Relaxed structures: amorphous Ca40Al38Si22 oxide

A learned potential made each cell by melting and quenching, and DFT then relaxed it at 0 K.

A cell of the glass, with its volume free (Al16Ca17O59Si9), relaxed in r2SCAN+rVV10:
101
Lattice="11.1412 0 0 0 11.1412 0 0 0 11.1412" pbc="T T T"
Ca 4.099 4.173 0.01
Al 4.717 7.526 0.005
O 10.576 6.541 0.138
O 10.543 2.714 0.225
O 3.246 8.331 0.479
O 6.635 4.167 0.772
O 2.265 4.916 0.912
O 5.695 6.94 1.309
O 9.493 8.695 1.477
O 3.429 0.185 1.565
Al 9.791 6.96 1.642
Si 10.115 2.436 1.722
O 4.249 2.757 1.747
Al 6.692 5.597 1.783
Ca 10.781 10.452 1.776
O 8.898 1.296 1.87
O 8.214 6.345 2.084
O 0.229 1.607 2.397
Si 3.794 1.43 2.537
Ca 6.513 2.714 2.481
O 9.535 3.747 2.46
Ca 7.275 8.427 2.538
Ca 3.29 9.148 2.493
Ca 2.367 4.219 2.942
O 7.373 10.686 3.018
O 10.711 6.521 3.134
O 5.998 4.807 3.234
Si 8.491 0.676 3.35
O 5.103 1.105 3.497
O 2.609 1.875 3.572
Al 10.145 4.85 3.636
O 5.198 9.247 3.568
O 1.398 10.467 3.581
O 9.807 10.998 3.845
Al 1.076 1.079 3.861
Al 5.882 10.758 3.968
O 7.842 1.826 4.244
O 0.459 4.08 4.251
O 2.474 8.135 4.331
Si 5.278 5.18 4.65
O 8.831 8.287 4.706
O 3.688 4.724 4.751
Al 10.331 7.227 4.759
Si 1.615 9.387 4.841
O 9.132 5.564 4.926
O 5.572 6.719 5.004
O 0.062 8.893 5.126
Al 9.671 9.794 5.114
O 0.591 1.483 5.502
Ca 4.37 8.57 5.704
O 6.148 10.869 5.676
Al 0.586 3.236 5.766
O 5.746 4.136 5.83
Ca 6.399 2.04 5.992
Ca 7.419 7.105 6.063
O 2.422 10.03 6.07
O 11.093 6.494 6.2
Al 3.884 3.834 6.376
O 9.011 10.618 6.438
Al 9.875 5.268 6.514
O 2.076 3.487 6.694
O 10.272 3.607 6.697
Al 7.352 10.522 6.881
O 4.346 2.186 7.085
Ca 2.155 0.792 7.221
O 6.857 8.97 7.51
Ca 10.032 1.371 7.588
O 8.754 6.044 7.608
Ca 1.612 7.118 7.562
O 3.927 7.456 7.638
O 7.395 0.944 7.831
O 3.859 4.876 7.806
O 0.205 10.845 8.09
O 6.253 6.182 8.25
Si 4.58 6.199 8.398
Al 1.871 3.76 8.497
Al 4.616 2.311 8.831
O 0.537 2.615 8.809
Si 7.767 6.098 8.89
O 1.269 5.346 8.977
O 0.917 8.506 9.249
Al 6.906 8.888 9.265
Si 0.962 10.143 9.327
Si 7.061 0.747 9.448
O 5.679 3.527 9.423
O 2.399 10.936 9.365
O 5.403 0.81 9.53
O 3.053 2.781 9.521
O 7.997 7.525 9.65
O 8.198 4.811 9.76
O 7.663 10.407 9.791
O 4.267 6.233 10.016
Ca 10.56 4.519 10.1
O 5.512 8.774 10.237
O 7.759 1.933 10.283
Ca 9.939 8.555 10.348
Al 7.113 3.56 10.354
Ca 1.279 1.626 10.646
Ca 4.043 10.414 10.679
O 0.218 10.513 10.77
Ca 1.732 6.676 10.891

A cell of the glass, with its volume free (Al16Ca16O58Si9), relaxed in r2SCAN+rVV10:
99
Lattice="10.9771 0 0 0 10.9771 0 0 0 10.9771" pbc="T T T"
O 7.964 2.378 0.003
Al 1.03 0.405 0.226
Ca 9.772 6.126 0.238
O 8.05 7.507 0.255
Al 5.449 10.252 0.439
O 2.5 1.677 0.571
O 3.279 7.129 0.655
O 0.829 9.676 0.695
Al 6.465 7.07 0.824
Al 7.568 0.862 0.869
O 1.18 4.017 0.897
Ca 10.135 2.789 1.003
O 5.59 8.547 1.069
O 3.75 10.13 1.231
O 5.856 0.841 1.331
Si 2.372 3.048 1.466
Ca 6.039 3.958 1.584
O 3.723 3.926 1.666
O 8.817 4.765 1.747
Al 3.842 8.471 1.779
O 0.321 0.923 1.885
O 10.834 7.116 1.935
Ca 1.788 5.943 2.015
Al 0.497 8.736 2.081
O 8.729 0.728 2.178
O 6.531 6.202 2.338
Ca 3.945 0.856 2.737
Si 10.145 0.241 2.792
O 2.101 8.404 2.773
O 10.213 9.595 3.025
O 2.066 2.564 3.06
Ca 8.93 7.221 3.081
O 10.284 3.317 3.273
Si 8.921 4.195 3.255
O 7.591 3.213 3.4
O 4.413 7.889 3.374
Al 5.799 6.917 3.727
O 5.166 2.615 3.845
Al 0.533 2.33 3.997
O 2.326 5.981 4.219
Al 2.839 7.622 4.173
O 10.559 0.832 4.288
Ca 3.484 4.06 4.405
O 8.927 5.333 4.364
O 7.035 8.021 4.385
Si 6.597 2.642 4.595
O 4.029 10.582 4.7
O 5.192 5.726 4.806
Ca 6.247 10.223 5.054
O 7.03 1.266 5.315
O 9.527 7.813 5.321
O 1.045 3.069 5.479
O 2.871 8.362 5.747
Si 7.97 7.952 5.783
Ca 9.952 10.13 5.782
O 6.687 3.695 5.87
Si 3.556 9.846 6.057
Al 6.19 5.343 6.153
Ca 9.974 5.794 6.283
O 7.863 9.432 6.39
O 7.451 6.565 6.499
O 3.135 3.925 6.798
Si 1.514 3.653 6.885
O 4.926 9.516 6.927
O 2.531 10.678 6.962
O 0.947 5.148 7.239
Ca 2.872 6.558 7.225
O 10.795 0.236 7.524
Ca 6.841 2.132 7.558
O 5.241 5.456 7.601
O 0.787 8.56 7.978
Al 1.202 10.302 8.005
O 1.052 2.728 8.162
Al 4.277 4.114 8.2
O 9.576 6.718 8.296
O 9.008 2.166 8.458
O 4.877 2.55 8.508
Al 10.671 1.59 8.617
Al 5.204 9.008 8.624
Ca 7.225 6.227 8.824
O 7.339 4.018 8.927
Si 10.609 7.797 8.916
O 3.983 7.717 8.998
O 6.801 8.435 9.002
O 3.271 5.048 9.368
Ca 3.583 1.126 9.503
Si 8.515 3.218 9.635
Ca 0.994 4.642 9.592
O 9.714 8.966 9.603
O 1.787 10.79 9.573
O 4.885 10.332 9.724
O 0.598 6.938 9.961
O 9.779 4.124 10.099
Al 8.055 8.952 10.13
Al 4.099 6.376 10.213
O 10.833 1.405 10.333
Ca 2.2 8.683 10.264
O 5.718 5.928 10.705
O 7.394 10.347 10.948

A cell of the glass, with its volume free (Al16Ca17O59Si9), relaxed in r2SCAN+rVV10:
101
Lattice="10.9255 0 0 0 10.9255 0 0 0 10.9255" pbc="T T T"
O 6.424 5.516 0.008
Al 4.683 5.489 0.111
O 9.684 7.709 0.144
O 1.211 3.246 0.235
O 3.926 0.9 0.527
O 7.808 3.362 0.475
O 1.147 0.491 0.646
Ca 10.348 9.746 0.578
O 1.818 6.156 0.682
Si 7.318 0.299 1.038
Ca 10.413 5.613 0.99
Ca 7.495 7.727 0.996
Si 9.049 2.523 1.135
O 8.187 9.878 1.121
Al 7.112 4.691 1.436
O 3.158 8.699 1.6
O 4.475 6.156 1.742
Al 2.942 6.981 1.765
Ca 2.586 3.664 1.908
O 8.338 1.311 1.98
O 9.939 3.508 1.976
O 8.293 5.786 2.027
O 6.074 0.092 2.068
Al 4.434 0.725 2.154
Al 1.474 0.345 2.395
O 4.39 2.343 2.846
O 0.296 10.054 2.868
O 6.29 4.205 2.993
O 3.084 10.794 3.018
O 1.147 1.886 3.125
O 7.557 8.183 3.286
O 2.373 7.177 3.41
Al 3.017 8.976 3.41
O 1.335 4.585 3.641
O 10.407 6.687 3.633
Ca 7.965 10.347 3.598
Si 5.047 3.469 3.782
Ca 9.297 4.509 3.792
Ca 5.78 6.621 3.909
O 3.886 4.577 4.109
Al 1.081 6.252 4.107
Al 8.949 7.557 4.138
O 4.557 8.627 4.304
Al 0.256 9.796 4.626
Si 0.714 1.976 4.68
O 1.9 9.112 4.912
O 8.143 6.217 4.973
O 9.62 9.013 5.014
O 6.245 10.663 4.951
O 10.306 2.828 5.051
Al 2.408 4.256 5.092
O 0.5 0.487 5.322
O 5.324 2.904 5.288
Si 5.458 9.37 5.449
O 1.93 2.618 5.581
O 7.996 3.771 5.745
O 1.394 5.738 5.841
O 5.902 5.456 6.118
Si 7.534 5.3 6.157
O 6.356 8.332 6.289
Ca 6.474 1.406 6.432
Al 9.192 2.592 6.41
Al 2.711 8.877 6.469
O 4.227 9.941 6.547
O 8.616 0.97 6.618
Al 5.08 3.995 6.689
O 3.369 4.43 6.874
O 3.401 7.394 7.003
Al 2.522 5.956 7.19
Ca 1.926 0.887 7.257
Ca 8.262 9.258 7.304
O 1.489 9.594 7.472
O 8.087 5.75 7.564
Ca 10.38 5.294 7.76
O 6.436 10.694 7.929
O 9.513 3.188 8.013
O 5.874 3.28 8.061
Si 4.865 10.435 8.134
Ca 5.57 7.35 8.312
O 10.151 7.658 8.282
O 3.983 0.846 8.379
O 1.592 5.716 8.668
Al 0.364 9.001 8.671
Ca 8.864 1.03 8.938
O 1.172 1.684 9.144
O 4.556 9.228 9.12
Ca 7.701 4.293 9.238
O 10.1 10.161 9.177
O 7.692 7.82 9.331
Ca 2.492 3.662 9.357
Si 9.181 7.221 9.589
O 9.47 5.609 9.786
O 3.914 6.504 9.813
O 1.456 8.408 9.923
Al 2.165 6.806 9.984
Ca 5.2 2.034 10.052
O 7.107 0.912 10.514
Ca 3.067 9.975 10.642
Si 0.686 1.813 10.674
O 9.943 1.783 10.861
O 4.062 3.873 10.878

A cell of the glass, with its volume free (Al16Ca17O61Si10), relaxed in r2SCAN+rVV10:
104
Lattice="11.1942 0 0 0 11.1942 0 0 0 11.1942" pbc="T T T"
O 6.358 0.543 0.138
O 7.966 6.716 0.065
O 3.355 9.96 0.106
O 11.075 6.741 0.3
Al 6.597 7.866 0.265
Ca 1.804 8.265 0.447
O 5.7 3.05 0.532
O 7.314 9.468 0.459
Si 0.333 1.415 0.566
O 3.135 3.544 0.593
Si 4.606 4.261 0.601
O 11.129 9.635 0.81
O 2.921 6.407 0.903
O 10.171 0.694 1.223
O 3.91 1.1 1.245
O 9.128 3.877 1.242
Si 6.664 10.655 1.345
Ca 7.606 2.277 1.478
Si 3.748 10.647 1.488
O 5.728 7.422 1.72
O 1.245 1.783 1.816
Al 2.84 2.425 1.911
O 4.971 4.975 2.024
Al 0.1 6.441 2.017
Al 4.182 6.594 2.035
O 5.238 10.164 2.026
Si 10.463 10.403 2.071
O 0.599 4.706 2.21
Ca 7.431 5.759 2.161
O 7.42 0.301 2.473
Al 10.109 4.335 2.595
O 0.888 7.871 2.605
O 9.257 9.584 2.71
O 2.738 10.443 2.69
O 9.718 6.052 2.754
O 3.107 3.083 3.446
O 7.26 3.711 3.42
O 0.093 10.867 3.418
O 3.576 7.321 3.49
Ca 5.631 8.486 3.85
O 9.841 3.265 3.969
O 7.471 7.069 3.976
Al 1.967 7.79 3.982
Al 1.719 10.805 4.042
Ca 9.69 7.857 4.076
Ca 4.993 3.695 4.276
Ca 8.641 11.089 4.327
Ca 1.119 3.247 4.425
Si 8.302 3.357 4.652
O 0.758 6.836 4.882
O 2.046 1.036 5.039
O 2.119 9.316 4.984
O 6.82 9.914 5.226
O 7.852 1.925 5.266
O 5.549 5.511 5.44
Al 7.193 6.102 5.377
O 8.31 4.717 5.624
O 4.581 8.156 5.934
O 9.2 9.213 5.87
O 2.786 5.918 6.227
Si 1.185 6.027 6.231
O 4.221 2.349 6.275
O 0.472 4.581 6.276
Al 3.379 9.333 6.295
Si 3.046 1.2 6.363
Al 4.427 6.471 6.401
Si 7.624 9.049 6.37
O 3.962 11 6.428
Ca 6.182 0.64 6.453
O 7.393 7.41 6.596
O 0.613 6.984 7.466
O 2.031 1.24 7.633
Ca 9.788 5.047 7.59
O 7.41 9.817 7.773
O 9.504 2.793 7.909
Ca 10.126 8.868 7.908
O 2.734 9.055 7.861
O 4.861 6.029 8.035
O 6.963 1.692 8.234
Ca 5.09 3.492 8.322
O 7.371 4.298 8.478
Ca 0.011 1.571 8.583
Si 8.046 2.827 8.633
Al 1.712 7.85 8.552
Ca 7.053 6.582 8.751
O 9.243 7.203 8.914
O 9.97 10.811 9.232
Ca 3.005 10.992 9.226
O 4.328 1.606 9.5
O 0.73 8.919 9.536
Al 4.275 6.534 9.628
O 2.536 6.739 9.573
Ca 7.747 11.063 9.56
O 10.071 4.932 9.904
O 5.529 7.671 10.099
O 8.401 2.462 10.238
O 4.742 4.997 10.375
Al 11.138 10.215 10.362
Al 9.598 6.549 10.497
O 0.997 0.455 10.584
O 11.188 2.714 10.837
Al 9.646 3.557 10.813
Ca 1.498 5.023 11.027
Al 4.987 1.593 11.053

A cell of the glass, with its volume free (Al16Ca17O59Si9), relaxed in r2SCAN+rVV10:
101
Lattice="10.8866 0 0 0 10.8866 0 0 0 10.8866" pbc="T T T"
Al 1.211 0.668 0.242
O 7.686 1.79 0.287
O 9.974 3.683 0.267
Al 6.338 0.654 0.564
O 4.825 1.592 0.599
Al 7.284 8.853 0.724
Al 9.406 2.079 0.816
Ca 6.294 3.6 0.871
Al 9.003 5.078 0.852
Al 3.086 4.679 1.042
O 4.754 5.187 1.044
Ca 0.999 7.547 1.077
O 0.002 1.248 1.33
O 2.476 0.312 1.403
O 2.854 2.947 1.536
O 3.706 8.381 1.453
O 9.939 6.38 1.59
O 6.69 10.264 1.627
Si 3.563 1.482 1.669
O 7.67 4.861 2.048
O 1.865 5.484 1.968
O 7.408 7.819 2.147
Ca 0.634 3.447 2.435
O 9.294 2.681 2.5
Ca 5.337 6.789 2.583
Al 8.901 7.177 2.757
O 6.81 2.115 2.904
O 1.574 8.506 3.018
O 4.167 1.044 3.088
Al 3.258 9.018 3.105
Ca 0.472 10.684 3.14
O 9.711 8.618 3.408
Si 8.307 2.199 3.661
Al 7.559 4.925 3.783
Al 5.489 1.746 3.944
Ca 7.046 9.779 3.916
Ca 1.19 6.444 3.991
O 4.715 8.483 3.969
O 8.633 6.215 4.182
O 8.764 0.804 4.309
O 1.162 1.963 4.347
O 6.024 5.33 4.508
O 0.302 4.412 4.587
O 2.658 10.149 4.598
O 8.129 3.491 4.669
O 4.645 2.976 4.798
Si 9.857 8.548 5.045
O 5.943 0.586 5.161
O 2.891 6.085 5.326
O 0.1 9.789 5.287
Ca 3.156 1.39 5.438
Si 0.758 3.107 5.438
O 10.572 7.24 5.647
Al 5.459 4.186 5.704
O 8.499 9.125 5.68
Si 1.658 9.884 5.864
Ca 9.472 5.042 5.991
Ca 4.208 7.968 6.106
O 2.153 3.568 6.303
Ca 9.727 0.555 6.405
O 10.54 2.703 6.545
Si 2.88 5.055 6.538
O 1.612 0.361 6.739
Al 6.214 1.178 6.768
O 6.376 2.998 6.821
O 2.083 8.685 6.849
O 4.418 4.795 6.992
O 5.53 9.123 7.541
O 7.685 0.592 7.569
O 4.728 0.974 7.759
O 7.289 5.19 7.812
O 2.164 5.764 7.831
Ca 7.751 9.074 7.791
Ca 0.108 7.37 7.886
Si 6.898 3.676 8.245
O 10.149 5.113 8.174
O 8.832 7.415 8.43
O 10.274 9.741 8.37
O 8.204 2.865 8.742
Ca 1.845 10.178 8.69
Al 5.111 10.36 8.679
Al 8.685 5.789 8.818
Ca 10.71 3.127 8.902
Al 7.887 1.204 9.3
Ca 3.705 2.554 9.269
O 5.76 3.644 9.403
Si 2.451 6.114 9.411
O 3.787 7.029 9.648
O 6.456 0.117 9.748
O 1.704 1.492 9.687
Ca 5.808 6.031 9.771
O 1.217 7.028 9.847
O 3.829 9.878 9.763
O 9.568 0.829 9.874
Si 9.952 10.073 9.925
O 2.668 4.659 10.151
O 7.974 5.468 10.387
O 6.003 8.148 10.643
Al 4.257 8.449 10.695
O 8.751 9.318 10.699
O 0.515 9.938 10.716

A cell of the glass, with its volume free (Al16Ca17O59Si9), relaxed in r2SCAN+rVV10:
101
Lattice="10.9549 0 0 0 10.9549 0 0 0 10.9549" pbc="T T T"
O 4.571 1.164 0.039
Al 8.843 6.596 0.219
Si 7.068 8.758 0.352
O 9.419 1.443 0.509
O 0.449 3.387 0.519
O 10.69 9.605 0.765
O 3.261 3.368 0.867
O 10.379 6.359 0.928
Ca 3.815 7.27 1.084
Al 6.339 4.738 1.164
O 7.508 6.081 1.269
O 4.196 9.683 1.399
Al 2.444 10.045 1.602
O 7.175 3.337 1.766
O 7.232 8.696 1.948
O 5.018 5.288 2.107
Ca 1.751 4.292 2.194
Ca 10.245 0.446 2.305
O 6.449 0.961 2.273
O 1.997 0.57 2.417
Ca 4.199 1.902 2.383
O 1.96 8.542 2.351
Ca 10.617 8.025 2.488
Al 7.233 7.123 2.722
Si 7.035 2.278 3.023
Ca 5.692 9.939 3.248
O 2.941 6.268 3.359
O 9.458 9.704 3.51
O 5.749 7.315 3.578
O 2.475 2.898 3.743
Al 4.677 5.913 3.687
O 8.626 6.816 3.704
O 8.406 1.961 3.809
Al 2.453 7.894 3.928
O 5.835 2.881 3.969
Al 1.696 1.338 4.052
O 10.936 1.585 4.15
O 4.52 0.635 4.478
O 3.756 8.856 4.619
O 0.902 7.791 4.767
Si 8.707 9.64 4.914
O 7.091 9.593 4.998
Al 9.508 1.579 5.118
O 1.984 0.189 5.341
Si 8.797 6.726 5.318
Al 5.329 1.948 5.409
O 4.746 5.514 5.352
Ca 2.813 4.285 5.477
Al 3.559 10.392 5.494
O 10.195 5.925 5.62
O 9.171 8.304 5.79
Ca 5.639 7.788 5.89
O 9.237 10.891 5.86
Si 0.567 6.813 6.071
O 7.533 6.314 6.195
O 6.857 1.843 6.286
O 1.871 5.975 6.453
O 4.318 2.858 6.56
O 9.617 2.425 6.706
Ca 0.573 9.939 6.792
O 4.766 10.588 6.818
O 1.586 3 7.053
Ca 6.926 10.67 7.126
Ca 5.808 4.952 7.177
O 2.617 9.296 7.232
O 0.236 7.675 7.392
Al 7.982 2.315 7.505
Al 3.103 2.491 7.777
Al 0.024 2.974 7.751
O 4.866 6.958 7.997
O 7.748 3.976 8.06
Al 3.617 10.38 8.129
Ca 2.578 7.317 8.197
Ca 9.096 7.921 8.215
O 7.029 8.743 8.177
O 10.424 4.552 8.395
O 2.881 0.934 8.489
O 7.814 1.16 8.791
Si 8.912 4.58 8.997
Al 5.62 8.151 8.995
O 10.804 9.782 9.079
O 3.38 3.518 9.188
O 10.855 2.068 9.302
O 4.475 9.528 9.413
O 8.64 6.081 9.491
Ca 9.058 10.699 10.062
O 1.359 7.85 10.179
Ca 0.761 5.659 10.272
O 8.941 3.684 10.365
Si 0.71 9.324 10.412
Ca 2.288 1.658 10.554
Si 3.868 4.229 10.574
O 5.53 4.266 10.608
O 3.084 5.675 10.638
Si 10.191 2.643 10.708
O 5.864 7.793 10.743
O 8.495 8.303 10.678
O 1.989 10.317 10.839
Ca 6.801 1.855 10.896
O 6.7 10.284 10.874
Al 4.875 10.443 10.903
